Relaxed structures from a DFT study of a Si dangling bond (backed by three C) near the interface of Al2O3 on 4H-SiC(0001)

They can include metastable forms and reference structures, such as a clean host or a free molecule. Learned potentials proposed many of the starting structures, and made any amorphous part.

A reaction's end (Al50C75H5O81Si75, charge +1), relaxed in r2SCAN:
286
Lattice="11.0974 0 0 -0.4268 11.0892 0 0.2194 0.2714 24.2736" pbc="T T T"
C 8.169 0.786 0.121
C 10.316 3.067 0.221
C 7.305 3.734 0.213
C 4.272 4.425 0.174
C 6.476 6.643 0.222
C 0.429 8.195 0.206
C 5.577 9.617 0.177
C 0.048 0.079 0.292
C 5.165 1.504 0.314
C 3.42 7.5 0.274
C 8.669 8.902 0.257
C 2.579 10.464 0.283
C 2.204 2.323 0.376
C 1.282 5.221 0.372
C 9.45 5.966 0.426
Si 6.476 0.254 0.799
Si 8.597 2.508 0.788
Si 5.599 3.257 0.838
Si 4.731 6.176 0.759
Si 6.883 8.388 0.784
Si 0.448 1.828 0.881
Si 7.721 5.437 0.899
Si 1.694 7.002 0.861
Si 3.915 9.194 0.895
Si 0.864 9.885 0.88
Si 8.99 10.671 0.851
Si 3.482 1.06 0.98
Si 2.629 4.042 0.998
Si 10.695 4.727 1.048
Si 9.905 7.686 0.983
C 6.462 0.287 2.725
C 8.593 2.51 2.728
C 4.728 6.213 2.704
C 6.899 8.427 2.71
C 3.465 1.047 2.826
C 0.483 1.793 2.78
C 5.596 3.256 2.751
C 2.61 4.013 2.847
C 7.725 5.459 2.789
C 1.742 6.955 2.773
C 9.874 7.694 2.841
C 3.883 9.192 2.772
C 0.906 9.915 2.775
C 9.015 10.657 2.755
C 10.71 4.729 2.883
Si 1.748 0.548 3.415
Si 9.861 1.292 3.392
Si 6.887 2.017 3.365
Si 3.907 2.778 3.43
Si 8.989 4.223 3.43
Si 6.01 4.985 3.383
Si 3.04 5.748 3.409
Si 8.152 7.193 3.401
Si 5.178 7.936 3.352
Si 2.18 8.68 3.403
Si 10.291 9.43 3.411
Si 7.308 10.15 3.372
Si 4.337 10.899 3.407
Si 0.903 3.5 3.458
Si 0.053 6.466 3.456
C 1.753 0.548 5.311
C 9.865 1.292 5.302
C 6.883 2.021 5.287
C 3.898 2.767 5.317
C 0.907 3.5 5.341
C 9.002 4.235 5.326
C 6.015 4.986 5.288
C 3.04 5.732 5.307
C 0.052 6.461 5.339
C 8.152 7.2 5.299
C 5.172 7.938 5.268
C 2.185 8.678 5.3
C 10.294 9.43 5.302
C 7.304 10.151 5.278
C 4.322 10.897 5.298
Si 6.455 0.293 5.911
Si 3.468 1.037 5.921
Si 0.474 1.775 5.938
Si 8.582 2.514 5.936
Si 5.609 3.261 5.918
Si 2.62 4.003 5.932
Si 10.715 4.732 5.942
Si 7.721 5.478 5.92
Si 4.747 6.221 5.921
Si 1.763 6.957 5.936
Si 9.86 7.703 5.92
Si 6.872 8.43 5.914
Si 3.895 9.169 5.915
Si 0.906 9.907 5.923
Si 9.005 10.652 5.912
C 6.446 0.29 7.801
C 3.467 1.037 7.808
C 0.478 1.774 7.844
C 5.612 3.263 7.811
C 2.618 3.997 7.824
C 10.719 4.735 7.845
C 7.731 5.482 7.809
C 4.748 6.218 7.817
C 1.762 6.949 7.824
C 9.862 7.707 7.801
C 6.868 8.429 7.81
C 3.889 9.169 7.815
C 0.91 9.898 7.81
C 9.003 10.652 7.802
C 8.588 2.519 7.856
Si 8.137 0.775 8.441
Si 5.178 1.533 8.427
Si 2.204 2.269 8.441
Si 10.303 3.012 8.438
Si 4.329 4.492 8.444
Si 1.343 5.229 8.445
Si 9.428 5.996 8.427
Si 0.474 8.171 8.443
Si 8.57 8.928 8.437
Si 2.612 10.405 8.448
Si 10.719 11.111 8.424
Si 7.305 3.777 8.461
Si 6.455 6.704 8.46
Si 3.468 7.447 8.453
Si 5.594 9.655 8.459
C 8.1 0.754 10.335
C 5.175 1.542 10.301
C 4.313 4.481 10.343
C 9.427 6.029 10.303
C 0.479 8.146 10.341
C 8.559 8.937 10.319
C 10.72 11.064 10.306
C 2.204 2.267 10.351
C 10.255 2.925 10.4
C 7.303 3.793 10.377
C 1.338 5.211 10.355
C 6.46 6.69 10.354
C 3.458 7.437 10.354
C 5.577 9.638 10.369
C 2.607 10.412 10.357
Si 0.539 1.645 10.887
Si 8.466 2.46 10.91
Si 5.597 3.258 10.944
Si 10.713 4.906 10.929
Si 8.982 10.644 10.922
Si 6.386 0.271 10.989
Si 3.497 1.048 10.964
Si 2.619 3.991 10.964
Si 7.77 5.529 11.049
Si 4.755 6.21 10.96
Si 1.766 6.931 10.973
Si 9.847 7.75 10.966
Si 6.864 8.411 11.007
Si 3.874 9.156 10.969
Si 0.913 9.852 10.953
H 10.514 3.206 11.458
H 0.538 1.654 12.363
O 10.58 4.679 12.496
H 4.719 6.184 12.451
O 6.166 0.322 12.615
O 3.621 1.14 12.637
O 8.384 2.44 12.56
O 5.576 3.189 12.612
O 2.745 4.009 12.639
O 1.825 6.868 12.633
O 9.745 7.9 12.618
O 6.912 8.266 12.603
O 3.743 9.244 12.621
O 0.878 9.67 12.594
O 9.069 10.75 12.551
O 8.04 5.667 12.679
Al 4.243 10.817 13.493
Al 3.957 2.878 13.597
Al 8.123 7.448 13.582
Al 9.308 4.184 13.66
Al 2 8.497 13.694
Al 10.183 9.452 13.709
Al 9.556 1.065 13.766
Al 6.878 2.382 13.78
Al 2.549 5.441 13.944
O 10.314 2.667 14.071
O 10.507 11.16 14.392
O 7.955 1.045 14.614
O 5.127 1.945 14.647
O 7.723 3.791 14.602
O 8.704 8.928 14.622
O 2.708 10.175 14.599
O 3.918 4.401 14.737
O 2.871 7.105 14.732
O 2.051 1.763 14.824
O 0.462 8.758 14.782
O 1.24 4.594 14.945
Al 1.116 11.128 14.884
Al 0.685 2.85 15.028
O 9.75 5.281 15.033
O 5.159 10.451 15.135
O 7.603 6.841 15.239
Al 7.904 5.158 15.752
Al 6.682 11.186 15.785
Al 0.119 5.528 15.984
Al 3.827 9.63 16.078
Al 8.142 8.402 16.232
Al 4.747 1.404 16.271
Al 4.439 4.423 16.424
Al 2.837 7.186 16.496
O 10.94 2.409 16.593
O 0.975 6.91 16.644
Al 0.371 8.637 16.614
O 0.594 10.734 16.61
O 6.239 4.407 16.758
O 4.526 8.017 16.83
O 2.307 8.911 16.843
O 6.409 1.399 16.896
O 7.365 10.024 16.902
O 3.471 11.144 17.019
O 4.062 2.804 17.146
O 9.7 8.474 17.151
O 8.895 5.088 17.308
O 3.251 5.555 17.265
Al 0.229 0.994 17.583
O 0.345 4.715 17.628
Al 6.85 2.964 17.705
Al 10.037 3.586 17.74
O 7.288 7.453 17.715
Al 1.917 10.476 17.856
O 8.532 2.649 18.097
Al 5.624 7.788 18.213
O 1.854 1.137 18.375
Al 1.874 5.191 18.413
Al 8.647 6.496 18.364
O 9.653 11.226 18.534
Al 3.289 2.147 18.594
O 0.578 9.093 18.606
Al 7.118 10.321 18.689
O 5.538 9.494 18.886
Al 9.896 9.1 18.981
O 10.664 2.59 19.187
O 2.384 3.586 19.209
O 2.688 10.023 19.35
Al 9.149 1.465 19.397
O 6.158 3.471 19.359
O 9.827 7.255 19.424
O 7.371 0.823 19.549
O 4.607 1.199 19.473
O 5.356 6.468 19.518
O 8.179 9.303 19.611
O 1.687 6.455 19.68
Al 4.303 10.479 19.676
O 8.136 5.516 19.761
Al 1.778 8.437 19.828
Al 6.474 5.128 19.947
Al 1.02 2.842 20.106
Al 5.92 2.056 20.458
O 3.383 8.147 20.595
Al 9.434 6.294 20.924
O 10.201 9.715 20.939
O 1.521 1.372 21.037
Al 4.419 6.903 21.064
O 9.623 1.182 21.195
O 0.665 4.185 21.175
Al 1.501 5.818 21.424
Al 8.517 9.19 21.407
O 4.513 10.341 21.439
Al 11.158 0.271 21.487
O 1.363 9.098 21.516
O 4.422 2.562 21.602
O 3.416 5.478 21.6
O 11.023 6.848 21.738
O 8.282 7.401 21.713
O 7.205 2.345 21.792
O 6.445 5.152 21.783
O 5.727 7.889 21.855
O 9.247 4.693 22.016
Al 3.023 9.338 22.039
O 7.273 10.37 21.965
Al 2.985 1.444 22.125
Al 8.265 0.951 22.378
Al 7.656 3.962 22.519
Al -0.003 8.524 22.529
Al 5.757 9.609 22.483
Al 3.934 4.07 22.613
Al 6.882 6.791 22.567
Al 10.841 4.197 22.73
O 2.751 10.962 23.034
O 0.384 0.361 23.142
O 3.51 8.037 23.118
O 9.369 9.152 23.115
O 2.6 2.819 23.175
O 1.225 5.249 23.216
H 5.359 1.768 23.493
H 9.723 6.284 23.612

A reaction's end (Al50C75H5O81Si75, charge +1), relaxed in r2SCAN:
286
Lattice="11.0974 0 0 -0.4268 11.0892 0 0.2194 0.2714 24.2736" pbc="T T T"
C 8.163 0.781 0.118
C 10.31 3.06 0.213
C 7.299 3.731 0.207
C 4.266 4.422 0.169
C 6.468 6.64 0.22
C 0.424 8.188 0.206
C 5.57 9.613 0.173
C 0.042 0.073 0.291
C 5.159 1.5 0.308
C 3.414 7.493 0.267
C 8.665 8.897 0.252
C 2.572 10.458 0.285
C 2.198 2.318 0.372
C 1.276 5.214 0.363
C 9.444 5.962 0.419
Si 6.47 0.249 0.798
Si 8.591 2.504 0.786
Si 5.593 3.254 0.834
Si 4.724 6.172 0.759
Si 6.877 8.384 0.783
Si 0.443 1.823 0.879
Si 7.715 5.433 0.896
Si 1.689 6.995 0.859
Si 3.908 9.188 0.894
Si 0.858 9.88 0.883
Si 8.985 10.666 0.851
Si 3.477 1.055 0.978
Si 2.622 4.037 0.995
Si 10.689 4.721 1.042
Si 9.899 7.681 0.984
C 6.456 0.281 2.719
C 8.588 2.506 2.72
C 5.59 3.254 2.743
C 4.722 6.21 2.7
C 6.894 8.424 2.706
C 3.46 1.043 2.822
C 0.479 1.788 2.774
C 2.605 4.01 2.842
C 7.72 5.456 2.783
C 1.738 6.95 2.768
C 9.869 7.69 2.837
C 3.877 9.187 2.769
C 0.901 9.909 2.773
C 9.01 10.651 2.75
C 10.706 4.725 2.874
Si 1.744 0.543 3.413
Si 9.857 1.287 3.387
Si 6.88 2.013 3.357
Si 3.901 2.774 3.428
Si 8.985 4.22 3.424
Si 6.006 4.981 3.38
Si 3.034 5.744 3.409
Si 8.147 7.189 3.4
Si 5.173 7.932 3.351
Si 2.174 8.675 3.404
Si 10.286 9.425 3.413
Si 7.303 10.147 3.371
Si 4.331 10.894 3.405
Si 0.898 3.496 3.454
Si 0.048 6.462 3.453
C 1.75 0.542 5.304
C 9.862 1.287 5.29
C 6.873 2.016 5.269
C 3.893 2.764 5.313
C 0.903 3.496 5.331
C 8.999 4.232 5.312
C 6.011 4.983 5.282
C 3.035 5.729 5.306
C 0.049 6.458 5.332
C 8.149 7.199 5.294
C 5.168 7.936 5.265
C 2.179 8.674 5.301
C 10.29 9.425 5.302
C 7.3 10.149 5.275
C 4.316 10.893 5.295
Si 6.449 0.292 5.906
Si 3.461 1.036 5.921
Si 0.472 1.77 5.932
Si 8.574 2.508 5.916
Si 5.605 3.257 5.911
Si 2.612 3.999 5.931
Si 10.712 4.729 5.939
Si 7.722 5.475 5.913
Si 4.744 6.218 5.916
Si 1.756 6.952 5.94
Si 9.859 7.697 5.923
Si 6.869 8.429 5.911
Si 3.89 9.166 5.916
Si 0.901 9.905 5.927
Si 9.004 10.65 5.912
C 6.438 0.288 7.798
C 3.46 1.038 7.811
C 0.478 1.769 7.821
C 8.573 2.508 7.806
C 5.61 3.261 7.803
C 2.614 3.995 7.821
C 10.716 4.728 7.826
C 7.736 5.482 7.797
C 4.746 6.218 7.81
C 1.755 6.944 7.83
C 9.863 7.7 7.805
C 6.866 8.428 7.805
C 3.885 9.168 7.817
C 0.905 9.898 7.817
C 9.002 10.65 7.801
Si 8.134 0.78 8.427
Si 5.171 1.532 8.422
Si 2.189 2.27 8.446
Si 10.281 2.995 8.433
Si 7.318 3.771 8.432
Si 4.326 4.491 8.428
Si 9.439 5.981 8.439
Si 6.459 6.7 8.448
Si 3.462 7.443 8.449
Si 8.572 8.922 8.433
Si 2.607 10.407 8.45
Si 10.719 11.125 8.431
Si 1.33 5.217 8.454
Si 0.47 8.173 8.452
Si 5.592 9.654 8.455
C 8.107 0.772 10.324
C 5.168 1.55 10.308
C 10.268 2.983 10.322
C 7.335 3.792 10.342
C 4.333 4.485 10.328
C 9.461 5.997 10.316
C 6.469 6.69 10.342
C 8.566 8.927 10.316
C 10.719 11.113 10.321
C 2.193 2.281 10.371
C 1.335 5.2 10.367
C 3.453 7.436 10.354
C 0.479 8.163 10.359
C 5.579 9.646 10.37
C 2.605 10.422 10.363
Si 0.466 1.758 10.898
Si 8.548 2.49 10.879
Si 5.641 3.271 10.875
Si 2.635 4.004 10.946
Si 10.697 4.725 10.94
Si 4.766 6.215 10.94
Si 8.983 10.647 10.888
Si 6.394 0.287 10.979
Si 3.477 1.065 10.972
Si 7.794 5.526 11.02
Si 1.748 6.916 10.961
Si 9.851 7.719 10.966
Si 6.868 8.41 10.995
Si 3.87 9.156 10.952
Si 0.901 9.886 10.959
H 0.485 1.7 12.377
H 4.73 6.184 12.435
O 8.406 2.413 12.541
O 10.616 4.685 12.529
O 9.031 10.723 12.528
O 6.142 0.342 12.611
O 5.7 3.267 12.558
O 2.832 4.058 12.649
O 1.829 6.877 12.636
O 9.726 7.898 12.63
O 6.891 8.251 12.596
O 3.727 9.236 12.617
O 0.886 9.713 12.617
O 3.58 1.143 12.67
O 8.035 5.654 12.668
Al 4.217 10.822 13.462
Al 4.226 3.216 13.56
Al 9.324 4.198 13.626
Al 8.084 7.404 13.568
Al 2.053 8.519 13.644
Al 9.509 1.074 13.711
Al 10.042 9.456 13.674
H 2.322 1.523 13.804
Al 6.935 2.387 13.756
Al 2.526 5.505 13.918
O 10.262 2.657 14.09
O 10.355 11.121 14.434
O 7.934 1.044 14.599
O 5.149 2.106 14.639
O 7.74 3.794 14.591
O 8.629 8.898 14.622
O 2.701 10.146 14.602
O 1.872 1.559 14.688
O 3.986 4.569 14.744
O 2.848 7.149 14.73
O 0.451 8.899 14.816
Al 0.928 10.788 14.886
Al 0.609 2.84 15.005
O 1.278 4.544 14.951
O 9.773 5.258 15.044
O 7.593 6.803 15.24
O 5.108 10.579 15.151
Al 7.933 5.138 15.753
Al 6.692 11.203 15.794
Al 0.14 5.503 15.984
Al 3.8 9.666 16.08
Al 4.779 1.41 16.221
Al 8.105 8.376 16.234
Al 4.465 4.459 16.448
Al 2.83 7.212 16.492
O 10.98 2.414 16.593
O 0.961 6.921 16.595
Al 0.338 8.624 16.673
O 0.546 10.739 16.659
O 6.255 4.41 16.777
O 4.517 8.052 16.814
O 6.418 1.42 16.894
O 2.288 8.93 16.862
O 7.337 10.015 16.901
O 3.44 11.19 17.006
O 4.037 2.813 17.089
O 9.665 8.45 17.16
O 8.914 5.088 17.317
O 3.254 5.583 17.273
Al 0.209 1.016 17.632
O 0.369 4.719 17.637
Al 6.863 2.97 17.722
Al 10.052 3.596 17.748
O 7.261 7.443 17.71
Al 1.906 10.499 17.858
O 8.549 2.658 18.11
Al 5.603 7.796 18.215
O 1.853 1.151 18.383
Al 1.898 5.183 18.433
Al 8.637 6.503 18.364
O 9.625 11.212 18.54
Al 3.308 2.141 18.561
O 0.554 9.066 18.611
Al 7.103 10.318 18.693
O 5.517 9.501 18.884
Al 9.873 9.101 19.006
O 10.699 2.547 19.154
O 2.411 3.579 19.205
Al 9.137 1.457 19.407
O 6.147 3.473 19.36
O 9.814 7.253 19.432
O 2.664 10.036 19.352
O 7.365 0.825 19.54
O 4.61 1.2 19.457
O 5.335 6.474 19.517
O 8.149 9.286 19.616
O 1.686 6.455 19.682
Al 4.285 10.479 19.684
O 8.118 5.519 19.755
Al 1.765 8.437 19.833
Al 6.457 5.136 19.949
Al 1.043 2.825 20.097
Al 5.906 2.06 20.464
O 3.377 8.161 20.587
Al 9.422 6.287 20.927
O 10.182 9.723 20.918
O 1.52 1.359 21.038
Al 4.402 6.913 21.076
O 9.619 1.193 21.195
O 0.66 4.171 21.156
Al 1.491 5.81 21.426
Al 8.505 9.184 21.413
O 4.502 10.347 21.442
Al 11.149 0.268 21.488
O 1.347 9.094 21.517
O 4.414 2.557 21.597
O 3.407 5.476 21.595
O 11.016 6.842 21.735
O 8.272 7.395 21.716
O 7.198 2.343 21.786
O 6.435 5.152 21.781
O 5.722 7.894 21.851
O 9.243 4.684 22.003
Al 3.009 9.339 22.045
O 7.267 10.373 21.961
Al 2.98 1.437 22.13
Al 8.259 0.953 22.383
Al 7.649 3.961 22.517
Al -0.006 8.508 22.544
Al 5.75 9.613 22.483
Al 3.926 4.068 22.613
Al 6.87 6.791 22.57
Al 10.836 4.181 22.721
O 2.738 10.956 23.034
O 0.373 0.352 23.14
O 3.501 8.024 23.106
O 9.368 9.147 23.107
O 2.593 2.817 23.169
O 1.219 5.237 23.205
H 5.354 1.762 23.487
H 9.715 6.279 23.605

A reaction's end (Al50C75H5O81Si75, charge +1), relaxed in r2SCAN:
286
Lattice="11.0974 0 0 -0.4268 11.0892 0 0.2194 0.2714 24.2736" pbc="T T T"
C 8.167 0.782 0.12
C 10.315 3.064 0.22
C 7.303 3.731 0.211
C 4.27 4.424 0.174
C 6.473 6.641 0.221
C 0.428 8.192 0.205
C 5.575 9.614 0.177
C 0.047 0.075 0.293
C 5.163 1.502 0.313
C 3.419 7.498 0.277
C 8.667 8.899 0.257
C 2.578 10.461 0.285
C 2.203 2.321 0.376
C 1.281 5.22 0.374
C 9.449 5.964 0.424
Si 6.473 0.25 0.798
Si 8.595 2.505 0.786
Si 5.596 3.256 0.836
Si 4.728 6.174 0.761
Si 6.88 8.385 0.784
Si 0.447 1.825 0.879
Si 7.719 5.434 0.897
Si 1.693 7 0.862
Si 3.913 9.193 0.897
Si 0.862 9.882 0.88
Si 8.988 10.668 0.85
Si 3.48 1.058 0.98
Si 2.627 4.04 0.998
Si 10.694 4.725 1.047
Si 9.904 7.684 0.982
C 6.457 0.283 2.723
C 8.589 2.508 2.724
C 5.591 3.256 2.748
C 4.724 6.211 2.706
C 6.895 8.425 2.71
C 3.462 1.046 2.828
C 0.481 1.79 2.779
C 2.607 4.011 2.848
C 7.722 5.458 2.786
C 1.741 6.952 2.775
C 9.871 7.692 2.839
C 3.88 9.191 2.776
C 0.904 9.911 2.776
C 9.012 10.654 2.753
C 10.708 4.727 2.881
Si 1.745 0.544 3.413
Si 9.858 1.29 3.387
Si 6.881 2.015 3.358
Si 3.902 2.776 3.431
Si 8.985 4.222 3.426
Si 6.008 4.983 3.382
Si 3.036 5.744 3.413
Si 8.15 7.191 3.4
Si 5.175 7.934 3.352
Si 2.177 8.677 3.405
Si 10.288 9.427 3.411
Si 7.304 10.148 3.369
Si 4.332 10.898 3.409
Si 0.9 3.498 3.456
Si 0.05 6.465 3.455
C 1.75 0.544 5.31
C 9.86 1.29 5.296
C 6.871 2.018 5.272
C 3.892 2.766 5.323
C 0.903 3.498 5.339
C 8.998 4.234 5.316
C 6.012 4.986 5.286
C 3.035 5.726 5.317
C 0.049 6.461 5.334
C 8.149 7.199 5.297
C 5.168 7.936 5.268
C 2.181 8.674 5.303
C 10.29 9.427 5.303
C 7.299 10.15 5.274
C 4.314 10.897 5.306
Si 6.452 0.293 5.907
Si 3.458 1.039 5.925
Si 0.469 1.771 5.927
Si 8.568 2.512 5.917
Si 5.606 3.261 5.913
Si 2.611 3.996 5.939
Si 10.71 4.734 5.938
Si 7.72 5.477 5.919
Si 4.745 6.219 5.921
Si 1.756 6.953 5.942
Si 9.857 7.699 5.923
Si 6.87 8.43 5.912
Si 3.891 9.166 5.917
Si 0.901 9.902 5.923
Si 9.001 10.65 5.909
C 6.44 0.29 7.797
C 3.453 1.043 7.836
C 0.467 1.767 7.833
C 8.561 2.513 7.809
C 5.608 3.265 7.806
C 10.713 4.734 7.825
C 7.731 5.483 7.806
C 4.745 6.218 7.815
C 1.757 6.944 7.83
C 9.86 7.702 7.805
C 6.866 8.43 7.805
C 3.887 9.168 7.817
C 0.906 9.895 7.813
C 8.997 10.65 7.798
C 2.608 3.986 7.854
Si 8.135 0.783 8.433
Si 5.184 1.539 8.422
Si 2.166 2.261 8.418
Si 10.261 3.008 8.417
Si 4.334 4.495 8.441
Si 9.433 5.986 8.444
Si 0.469 8.169 8.45
Si 8.571 8.923 8.436
Si 10.71 11.108 8.416
Si 7.307 3.777 8.453
Si 1.321 5.227 8.461
Si 6.457 6.705 8.455
Si 3.464 7.444 8.456
Si 5.595 9.656 8.457
Si 2.608 10.396 8.45
C 8.122 0.778 10.333
C 5.204 1.553 10.293
C 10.241 3.004 10.299
C 4.348 4.499 10.337
C 9.459 6.002 10.318
C 6.472 6.703 10.345
C 0.482 8.164 10.347
C 8.57 8.93 10.318
C 10.715 11.087 10.301
C 7.316 3.801 10.372
C 1.328 5.214 10.367
C 3.458 7.439 10.358
C 5.588 9.65 10.365
C 2.614 10.413 10.356
C 2.223 2.288 10.455
Si 0.315 1.717 10.858
Si 8.526 2.504 10.904
Si 5.628 3.27 10.94
Si 10.689 4.739 10.949
Si 8.976 10.638 10.917
Si 6.42 0.282 10.986
Si 3.572 1.01 10.958
Si 2.663 4.088 10.958
Si 7.79 5.542 11.043
Si 4.777 6.232 10.958
Si 1.752 6.933 10.979
Si 9.857 7.722 10.97
Si 6.875 8.418 11.004
Si 3.887 9.153 10.968
Si 0.913 9.872 10.961
H 1.92 2.163 11.532
H 0.414 1.706 12.337
H 4.74 6.194 12.448
O 10.593 4.658 12.528
O 9.073 10.743 12.544
O 6.185 0.337 12.611
O 3.644 1.138 12.626
O 8.422 2.447 12.56
O 5.602 3.194 12.608
O 2.781 4.032 12.633
O 1.833 6.878 12.64
O 9.751 7.901 12.621
O 6.913 8.285 12.602
O 3.764 9.25 12.617
O 0.893 9.688 12.6
O 8.014 5.699 12.672
Al 4.267 10.812 13.499
Al 4.011 2.91 13.597
Al 8.118 7.437 13.572
Al 9.354 4.13 13.667
Al 2.009 8.495 13.698
Al 10.179 9.437 13.709
Al 9.569 1.05 13.768
Al 6.91 2.371 13.771
Al 2.555 5.446 13.955
O 10.331 2.632 14.118
O 10.507 11.137 14.393
O 7.965 1.033 14.609
O 5.142 1.941 14.642
O 7.742 3.779 14.596
O 8.7 8.924 14.621
O 2.723 10.162 14.598
O 3.938 4.406 14.74
O 2.883 7.103 14.737
O 2.052 1.734 14.819
O 0.473 8.758 14.782
Al 1.117 11.1 14.88
O 1.263 4.579 14.959
O 9.766 5.248 15.047
Al 0.705 2.833 15.053
O 5.173 10.444 15.133
O 7.621 6.83 15.24
Al 7.937 5.148 15.74
Al 6.694 11.181 15.787
Al 0.133 5.515 15.99
Al 3.838 9.623 16.076
Al 8.149 8.393 16.23
Al 4.754 1.401 16.268
Al 4.452 4.42 16.432
Al 2.846 7.181 16.501
O 10.966 2.403 16.62
O 0.983 6.904 16.64
Al 0.378 8.631 16.616
O 0.6 10.719 16.612
O 6.246 4.397 16.758
O 4.536 8.011 16.83
O 2.317 8.904 16.845
O 6.415 1.394 16.894
O 7.373 10.019 16.905
O 3.482 11.137 17.016
O 4.062 2.798 17.142
O 9.708 8.47 17.15
O 8.899 5.077 17.316
O 3.26 5.55 17.271
Al 0.24 0.976 17.586
O 0.353 4.713 17.637
Al 6.861 2.959 17.702
O 7.295 7.449 17.715
Al 10.046 3.58 17.75
Al 1.929 10.467 17.854
O 8.541 2.636 18.093
Al 5.633 7.783 18.213
O 1.863 1.125 18.378
Al 1.883 5.185 18.419
Al 8.649 6.486 18.365
O 9.663 11.22 18.542
Al 3.294 2.139 18.594
O 0.584 9.083 18.608
Al 7.123 10.316 18.69
O 5.544 9.488 18.888
Al 9.901 9.09 18.981
O 10.661 2.593 19.207
O 2.39 3.577 19.212
O 2.696 10.014 19.348
Al 9.155 1.46 19.401
O 6.164 3.464 19.357
O 9.829 7.248 19.424
O 4.612 1.194 19.472
O 5.36 6.462 19.516
O 7.376 0.818 19.551
O 8.185 9.299 19.613
O 1.693 6.451 19.682
Al 4.31 10.474 19.677
O 8.138 5.511 19.765
Al 1.784 8.431 19.829
Al 6.477 5.121 19.946
Al 1.024 2.84 20.112
Al 5.925 2.051 20.456
O 3.387 8.142 20.599
Al 9.437 6.289 20.925
O 10.206 9.705 20.945
O 1.525 1.367 21.039
Al 4.423 6.897 21.061
O 9.625 1.171 21.199
O 0.672 4.184 21.178
Al 1.504 5.817 21.427
Al 8.518 9.185 21.408
O 4.514 10.337 21.44
Al 11.161 0.264 21.487
O 1.367 9.095 21.516
O 4.425 2.558 21.602
O 3.42 5.474 21.6
O 11.025 6.846 21.738
O 8.283 7.396 21.714
O 7.208 2.34 21.791
O 6.445 5.146 21.783
O 5.728 7.884 21.854
O 9.25 4.689 22.016
Al 3.026 9.334 22.04
O 7.273 10.363 21.966
Al 2.989 1.439 22.125
Al 8.265 0.945 22.378
Al 7.658 3.957 22.518
Al -0.003 8.524 22.526
Al 5.757 9.603 22.483
Al 3.936 4.066 22.612
Al 6.883 6.786 22.567
Al 10.843 4.195 22.73
O 2.754 10.959 23.037
O 0.388 0.354 23.142
O 3.513 8.036 23.123
O 9.368 9.149 23.116
O 2.603 2.815 23.175
O 1.227 5.248 23.218
H 5.355 1.765 23.492
H 9.721 6.282 23.61
